Relaxed surfaces of LaSrC4 (Imma)

Miller indices refer to the conventional cell with roughly a = 6.7 Å, b = 5.7 Å, c = 11.3 Å. A slab's termination, or an adsorbate's site, needn't be the most stable one. Unless it was free, the lattice is the bulk crystal's, which may come from another functional.

A (001) slab (16 C, 4 La and 4 Sr atoms), relaxed in r2SCAN:
24
Lattice="5.6524 0 0 0 6.6535 0 0 0 24.2764" pbc="T T F"
C 4.239 0.631 7.833
C 4.239 6.022 7.833
C 1.413 2.69 7.898
Sr 4.239 3.327 7.917
C 1.413 3.963 7.898
La 1.413 0 8.05
C 1.413 0.641 10.656
La 1.413 3.327 10.663
C 1.413 6.012 10.656
Sr 4.239 0 10.805
C 4.239 2.692 10.77
C 4.239 3.962 10.77
Sr 1.413 0 13.471
C 1.413 2.692 13.507
C 1.413 3.962 13.507
C 4.239 0.641 13.62
La 4.239 3.327 13.613
C 4.239 6.012 13.62
La 4.239 0 16.226
C 1.413 0.631 16.443
C 4.239 2.69 16.378
Sr 1.413 3.327 16.359
C 4.239 3.963 16.378
C 1.413 6.022 16.443

A (001) slab (16 C, 4 La and 4 Sr atoms), relaxed in r2SCAN:
24
Lattice="5.6524 0 0 0 6.6535 0 0 0 24.2845" pbc="T T F"
C 1.413 0.633 7.77
C 1.413 6.021 7.77
Sr 4.239 0 7.987
C 4.239 2.692 7.957
La 1.413 3.327 8.006
C 4.239 3.961 7.957
C 1.413 2.688 10.649
C 1.413 3.965 10.649
Sr 1.413 0 10.683
C 4.239 0.638 10.769
La 4.239 3.327 10.811
C 4.239 6.015 10.769
La 4.239 0 13.474
C 4.239 2.688 13.515
C 4.239 3.965 13.515
C 1.413 0.638 13.636
Sr 1.413 3.327 13.602
C 1.413 6.015 13.636
La 1.413 0 16.279
C 4.239 0.634 16.327
Sr 4.239 3.327 16.297
C 4.239 6.019 16.327
C 1.413 2.694 16.515
C 1.413 3.96 16.515

A (010) slab (32 C, 8 La and 8 Sr atoms), relaxed in r2SCAN:
48
Lattice="6.6535 0 0 0 11.3697 0 0 0 24.1187" pbc="T T F"
C 2.689 1.476 7.778
C 3.964 1.476 7.778
C 0.637 4.209 7.778
C 6.016 4.209 7.778
C 2.696 7.04 7.84
C 3.957 7.04 7.84
C 0.631 10.015 7.84
C 6.023 10.015 7.84
Sr 0 7.059 7.861
Sr 3.327 9.996 7.861
La 0 1.484 7.992
La 3.327 4.201 7.992
C 0.639 1.374 10.641
C 6.015 1.374 10.641
C 2.688 4.311 10.641
C 3.965 4.311 10.641
C 0.638 7.156 10.644
C 6.015 7.156 10.644
C 2.689 9.899 10.644
C 3.965 9.899 10.644
Sr 3.327 1.354 10.654
Sr 0 4.331 10.654
La 3.327 7.17 10.695
La 0 9.885 10.695
La 0 1.485 13.424
La 3.327 4.2 13.424
C 2.689 1.471 13.475
C 3.965 1.471 13.475
C 0.638 4.214 13.475
C 6.015 4.214 13.475
Sr 0 7.039 13.465
C 2.688 7.059 13.478
C 3.965 7.059 13.478
C 0.639 9.996 13.478
Sr 3.327 10.016 13.465
C 6.015 9.996 13.478
La 3.327 7.168 16.127
La 0 9.886 16.127
C 0.631 1.355 16.279
Sr 3.327 1.374 16.258
C 6.023 1.355 16.279
Sr 0 4.311 16.258
C 2.696 4.33 16.279
C 3.957 4.33 16.279
C 0.637 7.161 16.341
C 6.016 7.161 16.341
C 2.689 9.894 16.341
C 3.964 9.894 16.341
